Relaxed point defects in Ga3CuSe5 (C222)

Each is one defect in a periodic cell, named by the atoms that it adds and removes. Nearby atoms may have rearranged, and its site needn't be the most stable one. Unless it was free, the lattice is the bulk crystal's, which may come from another functional.

One Cu vacancy (Cu7Ga24Se40, net moment 1 μB), relaxed in r2SCAN+rVV10:
71
Lattice="5.4732 0 -10.9399 -5.4732 0 -10.9399 8.2099 13.9503 16.4099" pbc="T T T"
Se 1.417 1.472 -15.105
Ga -2.737 0.026 -13.675
Ga 2.737 0.017 -13.675
Ga 2.737 5.352 -13.675
Cu -0.048 2.599 -13.636
Se 1.408 4.002 -12.251
Se 4.105 6.991 -12.325
Se -1.517 1.484 -12.159
Se 4.056 1.472 -12.245
Ga -0.009 0.019 -10.927
Ga 5.456 5.385 -10.934
Se 1.468 1.47 -9.665
Se 4.086 4.047 -9.607
Se -4.327 1.423 -9.346
Cu 0 2.59 -8.205
Ga 2.755 5.371 -8.227
Ga 5.473 8.6 -8.205
Se 4.327 1.423 -7.064
Se 1.426 4.018 -6.806
Se 6.86 4.047 -6.803
Se 4.099 6.998 -6.837
Se 6.794 9.956 -6.787
Se -1.468 1.47 -6.745
Ga 0.009 0.019 -5.483
Ga 0.004 5.365 -5.48
Ga 5.491 5.385 -5.476
Ga 2.732 8.6 -5.472
Ga 8.185 13.929 -5.453
Se 1.517 1.484 -4.251
Se -1.408 4.002 -4.159
Se 4.061 4.023 -4.164
Se 4.145 9.962 -4.154
Se 6.728 12.417 -4.231
Se 1.367 6.981 -4.097
Se 6.841 6.991 -4.085
Cu 0.048 2.599 -2.774
Ga 2.737 5.36 -2.735
Ga 5.466 8.608 -2.732
Cu 8.21 11.363 -2.735
Se 4.106 6.981 -1.373
Se 1.412 4.023 -1.306
Se 6.79 9.956 -1.312
Se 9.692 12.417 -1.239
Ga 5.47 5.365 0.01
Ga 2.742 8.6 0.002
Ga 8.21 8.594 0
Ga 8.234 13.929 -0.017
Se 4.047 4.018 1.336
Se 4.155 9.969 1.317
Se 9.625 9.956 1.317
Se 6.741 12.514 1.27
Se 1.374 6.998 1.367
Se 6.837 6.99 1.378
Ga 5.473 8.613 2.735
Cu 2.744 11.375 2.748
Cu 8.203 11.375 2.722
Ga 2.718 5.371 2.757
Se 4.109 6.99 4.092
Se 6.792 9.969 4.153
Se 4.205 12.514 4.2
Se 9.651 12.51 4.19
Ga 2.737 8.594 5.47
Se 4.157 9.956 6.782
Se 6.732 12.509 6.755
Ga 5.481 8.608 8.202
Cu 8.21 11.389 8.205
Ga 5.447 13.927 8.245
Ga 10.972 13.927 8.165
Se 6.802 9.962 9.624
Se 9.688 12.509 9.655
Se 6.769 12.51 12.22
